Relaxed structures from a DFT study of the gas-phase reaction HfCpCl3 + SiH3NHSiH3 → Hf(N(SiH3)2)CpCl2 + HCl; second reactant: a molecular model of an imide bridge, surface modeled: silicon nitride

They can include metastable forms and fragments. Learned potentials proposed many of the starting structures.

The reactants' complex (5 C, 3 Cl, 12 H, 1 Hf, 1 N and 2 Si atoms, singlet), relaxed in ωB97X-D3(BJ):
24
pbc="F F F"
Hf -0.118 -0.345 -0.356
C -0.81 -1.133 -2.641
H -0.06 -1.139 -3.429
C -1.067 -2.188 -1.734
H -0.557 -3.15 -1.702
C -2.107 -1.768 -0.859
H -2.525 -2.353 -0.042
C -2.461 -0.447 -1.205
H -3.204 0.173 -0.705
C -1.645 -0.045 -2.3
H -1.659 0.932 -2.78
Cl 0.096 -2.152 1.263
Cl -0.91 1.914 0.079
Cl 1.938 -0.29 -1.582
Si 0.379 0.88 2.76
H 0.319 2.346 2.924
H -0.978 0.31 2.647
H 1.074 0.272 3.922
N 1.357 0.5 1.315
H 1.882 -0.351 1.511
Si 2.518 1.756 0.8
H 2.014 2.535 -0.343
H 2.724 2.663 1.959
H 3.798 1.08 0.499
